Relaxed crystal structures

CdZn3Se4 (P-43m), relaxed in r2SCAN+rVV10:
{"group": "P-43m", "cell": {"a": 5.757}, "sites": [["Cd", "1a", 0, 0, 0], ["Zn", "3c", 0, 0.5, 0.5], ["Se", "4e", 0.2615, 0.2615, 0.2615]]}
